Relaxed surfaces of Rh2Ga9 (I4/m)

Miller indices refer to the conventional cell with roughly a = 6.2 Å, c = 9.6 Å. A slab's termination, or an adsorbate's site, needn't be the most stable one. Unless it was free, the lattice is the bulk crystal's, which may come from another functional.

A (101) slab (27 Ga and 6 Rh atoms), relaxed in r2SCAN with the first 13 atoms held:
33
Lattice="6.414 0 0 -3.207 5.6313 0 0 0 30.1606" pbc="T T F"
Ga 2.178 2.198 12.446
Ga -2.178 5.411 12.442
Ga 5.497 1.48 13.483
Rh 3.207 0.046 13.742
Ga 2.178 4.368 13.949
Ga -0.917 3.649 14.986
Ga 3.207 1.978 15.08
Ga 0.917 0.308 15.175
Ga 1.029 5.221 16.212
Rh 3.207 3.911 16.419
Ga 0.917 2.477 16.677
Ga 4.236 1.759 17.715
Ga -1.029 4.177 17.718
Ga -2.258 4.013 7.991
Ga 4.036 1.471 8.522
Ga 0.069 3.268 9.035
Ga 2.172 5.158 9.315
Ga 1.547 0.335 9.617
Rh 2.323 2.678 9.891
Ga 4.416 3.463 10.865
Rh -0.066 1.695 11.09
Ga 4.027 0.794 11.286
Ga 0.345 3.958 11.948
Ga 2.862 5.631 18.213
Ga 2.387 3.163 18.875
Rh 0.066 2.262 19.071
Ga 1.998 0.494 19.295
Rh 4.091 1.279 20.27
Ga -1.547 3.622 20.544
Ga 1.035 4.431 20.846
Ga -0.069 0.689 21.125
Ga 2.378 2.486 21.638
Ga -0.949 5.576 22.17

A (001) slab (54 Ga and 12 Rh atoms), relaxed in r2SCAN:
66
Lattice="6.414 0 0 0 12.828 0 0 0 28.2265" pbc="T T F"
Ga 6.321 0.224 6.921
Ga 4.105 11.855 8.236
Ga 2.452 1.019 8.394
Ga 4.49 5.108 8.36
Ga 5.531 2.37 8.46
Ga 1.044 4.087 8.462
Ga 5.642 8.672 8.632
Ga 1.165 10.535 8.67
Ga 1.812 7.889 8.852
Rh 3.265 3.206 9.336
Rh 6.404 6.309 9.323
Rh 3.455 9.668 9.308
Rh 0.144 12.778 9.32
Ga 4.134 7.309 10.291
Ga 2.299 5.53 10.365
Ga 4.403 0.917 10.451
Ga 0.996 2.046 10.492
Ga 2.305 12.047 10.52
Ga 5.652 4.076 10.624
Ga 5.283 11.014 10.559
Ga 2.932 9.522 11.627
Ga 3.21 3.257 11.718
Ga 0.042 6.674 11.677
Ga 4.408 0.962 13.038
Ga 2.1 11.836 13.042
Ga 1.023 2.044 13.062
Ga 2.208 5.475 13.107
Ga 4.122 7.366 13.08
Ga 5.466 10.678 13.112
Ga 5.491 4.185 13.161
Ga 0.789 8.793 13.226
Rh 3.183 9.634 14.002
Rh 3.225 3.182 14.127
Rh 6.396 6.439 14.1
Rh 0.024 12.815 14.224
Ga 2.418 0.828 15.001
Ga 5.499 2.255 15.147
Ga 0.999 4.146 15.12
Ga 4.13 5.436 15.066
Ga 4.155 11.771 15.115
Ga 2.184 7.577 15.164
Ga 5.213 8.659 15.189
Ga 1.107 10.613 15.184
Ga 6.411 6.364 16.509
Ga 0.275 0.099 16.6
Ga 3.165 2.947 16.55
Ga 3.969 5.545 17.602
Ga 2.211 7.575 17.734
Ga 0.902 10.402 17.707
Ga 4.338 11.435 17.668
Ga 5.218 8.704 17.775
Ga 5.487 2.312 17.936
Ga 0.908 4.091 17.861
Rh 3.217 3.312 18.903
Rh 6.356 6.415 18.89
Rh 3.063 9.671 18.907
Rh 6.166 12.781 18.919
Ga 1.395 1.732 19.375
Ga 3.979 0.949 19.594
Ga 2.042 11.914 19.557
Ga 2.163 5.534 19.765
Ga 4.09 7.251 19.767
Ga 0.755 8.602 19.832
Ga 5.131 4.513 19.867
Ga 5.516 10.594 19.99
Ga 3.3 9.397 21.305
